Relaxed surfaces of Y5GaTe4 (P-1)

Miller indices refer to the conventional cell with roughly a = 7.5 Å, b = 8.7 Å, c = 9.7 Å, alpha = 76.7°, beta = 74.8°, gamma = 73.1°. A slab's termination, or an adsorbate's site, needn't be the most stable one. Unless it was free, the lattice is the bulk crystal's, which may come from another functional.

A (110) slab with N added as an adsorbate (4 Ga, 1 N, 16 Te and 20 Y atoms), relaxed in RPBE with the first 20 atoms held:
41
Lattice="9.7994 0 0 -0.0261 9.8192 0 0 0 24.9079" pbc="T T F"
Te 9.267 1.42 6.324
Te 1.493 5.336 6.309
Te 7.397 7.38 6.321
Te 5.359 3.472 6.389
Ga 3.412 9.313 6.473
Y 6.174 0.442 6.772
Y 2.498 2.232 6.776
Y 4.362 6.577 6.77
Y 0.682 8.366 6.801
Y 8.322 4.401 6.943
Y 3.433 9.314 9.374
Y 9.278 1.687 9.547
Y 1.253 5.339 9.533
Y 7.384 7.116 9.544
Y 5.58 3.445 9.703
Ga 8.333 4.405 9.741
Te 6.448 0.383 9.758
Te 2.542 2.477 9.762
Te 4.318 6.32 9.754
Te 0.446 8.412 9.826
Te 3.388 9.2 12.45
Y 8.228 4.35 12.728
Te 1.473 5.407 12.684
Te 9.421 1.516 12.764
Y 2.71 2.537 12.84
Ga 5.47 3.385 12.822
Te 7.343 7.404 12.794
Y 6.242 0.582 12.866
Y 4.552 6.127 12.887
Y 0.447 8.409 13.105
N 5.763 0.293 15.056
Y 3.539 9.389 15.424
Y 5.967 2.408 15.739
Y 1.535 5.692 15.697
Y 0.021 1.483 15.912
Te 8.555 4.397 15.895
Ga 0.648 8.458 15.916
Y 7.103 8.605 15.891
Te 2.848 2.612 16.105
Te 4.585 6.582 16.06
Te 7.642 0.925 17.953

A (110) slab with N added as an adsorbate (4 Ga, 1 N, 16 Te and 20 Y atoms), relaxed in RPBE with the first 20 atoms held:
41
Lattice="9.7994 0 0 -0.0261 9.8192 0 0 0 24.9079" pbc="T T F"
Te 9.267 1.42 6.324
Te 1.493 5.336 6.309
Te 7.397 7.38 6.321
Te 5.359 3.472 6.389
Ga 3.412 9.313 6.473
Y 6.174 0.442 6.772
Y 2.498 2.232 6.776
Y 4.362 6.577 6.77
Y 0.682 8.366 6.801
Y 8.322 4.401 6.943
Y 3.433 9.314 9.374
Y 9.278 1.687 9.547
Y 1.253 5.339 9.533
Y 7.384 7.116 9.544
Y 5.58 3.445 9.703
Ga 8.333 4.405 9.741
Te 6.448 0.383 9.758
Te 2.542 2.477 9.762
Te 4.318 6.32 9.754
Te 0.446 8.412 9.826
Te 9.472 1.524 12.636
Te 7.358 7.448 12.615
Ga 5.464 3.412 12.653
Y 8.23 4.374 12.685
Te 3.5 9.238 12.685
Te 1.473 5.389 12.76
Y 4.559 6.131 12.845
Y 6.398 0.698 12.85
Y 2.739 2.509 12.862
Y 0.514 8.366 12.971
Y 5.51 3.39 15.456
Y 9.333 1.445 15.609
Y 7.49 7.405 15.586
Y 1.495 5.844 15.898
Y 3.135 9.19 15.859
Te 8.421 4.437 16.028
Te 4.666 6.284 16.006
Ga 0.255 8.54 16.03
Te 6.347 0.448 16.066
Te 2.477 2.526 16.069
N 1.898 7.735 16.739

A (110) slab with N added as an adsorbate (4 Ga, 1 N, 16 Te and 20 Y atoms), relaxed in RPBE with the first 20 atoms held:
41
Lattice="9.7994 0 0 -0.0261 9.8192 0 0 0 24.9079" pbc="T T F"
Te 9.267 1.42 6.324
Te 1.493 5.336 6.309
Te 7.397 7.38 6.321
Te 5.359 3.472 6.389
Ga 3.412 9.313 6.473
Y 6.174 0.442 6.772
Y 2.498 2.232 6.776
Y 4.362 6.577 6.77
Y 0.682 8.366 6.801
Y 8.322 4.401 6.943
Y 3.433 9.314 9.374
Y 9.278 1.687 9.547
Y 1.253 5.339 9.533
Y 7.384 7.116 9.544
Y 5.58 3.445 9.703
Ga 8.333 4.405 9.741
Te 6.448 0.383 9.758
Te 2.542 2.477 9.762
Te 4.318 6.32 9.754
Te 0.446 8.412 9.826
Te 3.484 9.122 12.452
Ga 5.606 3.65 12.555
Te 9.486 1.57 12.706
Y 8.306 4.454 12.719
Te 1.522 5.37 12.69
Te 7.376 7.548 12.71
Y 4.557 6.213 12.878
Y 6.256 0.832 13.049
Y 2.918 2.465 13.016
Y 0.571 8.415 13.038
N 4.584 1.662 14.257
Y 5.385 3.349 15.475
Y 3.631 9.789 15.497
Y 9.556 1.4 15.733
Y 1.567 5.713 15.697
Y 7.781 7.538 15.735
Ga 0.73 8.505 15.891
Te 8.448 4.49 15.98
Te 4.604 6.592 16.005
Te 6.714 0.511 16.526
Te 2.405 2.767 16.547

A (110) slab (4 Ga, 16 Te and 20 Y atoms), relaxed in RPBE with the first 20 atoms held:
40
Lattice="9.7994 0 0 -0.0261 9.8192 0 0 0 24.9079" pbc="T T F"
Te 9.267 1.42 6.324
Te 1.493 5.336 6.309
Te 7.397 7.38 6.321
Te 5.359 3.472 6.389
Ga 3.412 9.313 6.473
Y 6.174 0.442 6.772
Y 2.498 2.232 6.776
Y 4.362 6.577 6.77
Y 0.682 8.366 6.801
Y 8.322 4.401 6.943
Y 3.433 9.314 9.374
Y 9.278 1.687 9.547
Y 1.253 5.339 9.533
Y 7.384 7.116 9.544
Y 5.58 3.445 9.703
Ga 8.333 4.405 9.741
Te 6.448 0.383 9.758
Te 2.542 2.477 9.762
Te 4.318 6.32 9.754
Te 0.446 8.412 9.826
Te 1.456 5.342 12.643
Te 7.348 7.445 12.649
Te 3.529 9.227 12.578
Te 9.479 1.506 12.651
Ga 5.462 3.418 12.662
Y 8.216 4.379 12.699
Y 6.413 0.709 12.86
Y 2.747 2.48 12.875
Y 4.519 6.135 12.856
Y 0.543 8.328 13.032
Y 5.48 3.417 15.463
Y 9.444 1.241 15.635
Y 1.506 5.581 15.63
Y 7.629 7.376 15.634
Y 3.298 9.268 15.604
Ga 0.566 8.321 15.934
Te 8.445 4.344 16.012
Te 6.406 0.438 16.085
Te 2.51 2.479 16.103
Te 4.538 6.398 16.081
